Relaxed crystal structures

MgCr2O(PO4)2 (Pnma), relaxed in r2SCAN+U:
{"group": "Pnma", "cell": {"a": 13.967, "b": 6.223, "c": 7.086}, "sites": [["Mg", "4c", 0.2216, 0.25, 0.0833], ["Cr", "4a", 0, 0, 0], ["Cr", "4c", 0.1241, 0.25, 0.6415], ["P", "4c", 0.3087, 0.25, 0.6112], ["P", "4c", 0.4257, 0.25, 0.1309], ["O", "4c", 0.0021, 0.25, 0.5153], ["O", "4c", 0.056, 0.25, 0.8723], ["O", "4c", 0.2364, 0.25, 0.4469], ["O", "4c", 0.2456, 0.25, 0.7916], ["O", "4c", 0.4733, 0.25, 0.3297], ["O", "8d", 0.1321, 0.5396, 0.1105], ["O", "8d", 0.1444, 0.5611, 0.6201]]}

Cr2O3 (R-3c), relaxed in r2SCAN+U:
{"group": "R-3c", "cell": {"a": 4.967, "c": 13.635}, "sites": [["Cr", "12c", 0, 0, 0.3475], ["O", "18e", 0.3057, 0, 0.25]]}

Cr16O23 (C2), relaxed in r2SCAN+U:
{"group": "C2", "cell": {"a": 10.719, "b": 9.922, "c": 7.32, "beta": 96.18}, "sites": [["Cr", "4c", 0.9034, 0.0007, 0.0977], ["Cr", "4c", 0.9023, 0.5, 0.0973], ["Cr", "4c", 0.1528, 0.7501, 0.5984], ["Cr", "4c", 0.1524, 0.2503, 0.597], ["Cr", "4c", 0.5973, 0.0002, 0.402], ["Cr", "4c", 0.5975, 0.5002, 0.4028], ["Cr", "4c", 0.8468, 0.7504, 0.9027], ["Cr", "4c", 0.8504, 0.2475, 0.9036], ["O", "2a", 0, 0.6532, 0], ["O", "4c", 0.25, 0.9031, 0.5006], ["O", "4c", 0.0769, 0.9251, 0.1526], ["O", "4c", 0.0757, 0.4228, 0.1525], ["O", "4c", 0.3272, 0.6736, 0.6532], ["O", "4c", 0.3265, 0.1739, 0.6527], ["O", "2b", 0, 0.3475, 0.5], ["O", "2b", 0, 0.8472, 0.5], ["O", "4c", 0.7485, 0.5972, -0.0003], ["O", "4c", 0.4231, 0.0763, 0.347], ["O", "4c", 0.4241, 0.5774, 0.3464], ["O", "4c", 0.6716, 0.8252, 0.8469], ["O", "4c", 0.6743, 0.3257, 0.8484]]}

Cr12O17 (C2), relaxed in r2SCAN+U:
{"group": "C2", "cell": {"a": 8.594, "b": 14.874, "c": 5.356, "beta": 122.12}, "sites": [["Cr", "4c", 0.0976, 0.0007, 0.2915], ["Cr", "4c", 0.0977, 0.3327, 0.2924], ["Cr", "4c", 0.0976, 0.6668, 0.2925], ["Cr", "4c", 0.4028, 0, 0.2076], ["Cr", "4c", 0.4023, 0.3336, 0.2073], ["Cr", "4c", 0.4034, 0.6648, 0.2045], ["O", "2a", 0, 0.4349, 0], ["O", "2a", 0, 0.7687, 0], ["O", "4c", 0.1525, 0.9504, -0.0007], ["O", "4c", 0.1528, 0.2815, 0.0002], ["O", "4c", 0.1527, 0.6156, -0.0011], ["O", "2b", 0, 0.3978, 0.5], ["O", "2b", 0, 0.7315, 0.5], ["O", "2b", 0, 0.0647, 0.5], ["O", "4c", 0.3465, 0.0515, 0.4985], ["O", "4c", 0.3474, 0.3838, 0.5008], ["O", "4c", 0.3478, 0.7162, 0.5042]]}

Cr16O23 (P2), relaxed in r2SCAN+U:
{"group": "P2", "cell": {"a": 8.594, "b": 4.961, "c": 10.716, "beta": 122.13}, "sites": [["Cr", "2e", 0.0977, 0.0013, 0.1454], ["Cr", "2e", 0.0974, 0, 0.6466], ["Cr", "2e", 0.5986, 0.5005, 0.1464], ["Cr", "2e", 0.5968, 0.5003, 0.6461], ["Cr", "2e", 0.4027, 0.0002, 0.1038], ["Cr", "2e", 0.4021, 0.0005, 0.6037], ["Cr", "2e", 0.9033, 0.496, 0.1005], ["Cr", "2e", 0.9031, 0.4997, 0.6051], ["O", "1b", 0, 0.306, 0.5], ["O", "1c", 0.5, 0.8058, 0], ["O", "1d", 0.5, 0.8065, 0.5], ["O", "2e", 0.1524, 0.8489, 0.0004], ["O", "2e", 0.1527, 0.8472, 0.4994], ["O", "2e", 0.6526, 0.3478, -0.0011], ["O", "2e", 0.6532, 0.3474, 0.5003], ["O", "2e", 0.5006, 0.6947, 0.2501], ["O", "2e", -0.0008, 0.1945, 0.2479], ["O", "2e", 0.3468, 0.1546, 0.2494], ["O", "2e", 0.3467, 0.1529, 0.7502], ["O", "2e", 0.8479, 0.6529, 0.2497], ["O", "2e", 0.8474, 0.6487, 0.7525]]}

Cr2O3 (Pbca), relaxed in r2SCAN+U:
{"group": "Pbca", "cell": {"a": 14.449, "b": 5.003, "c": 5.29}, "sites": [["Cr", "8c", 0.9244, 0.4992, 0.8247], ["Cr", "8c", 0.8231, 0.5008, 0.2484], ["O", "8c", 0.8764, 0.8042, 0.0354], ["O", "8c", 0.9491, 0.3487, 0.1659], ["O", "8c", 0.7968, 0.3571, 0.888]]}
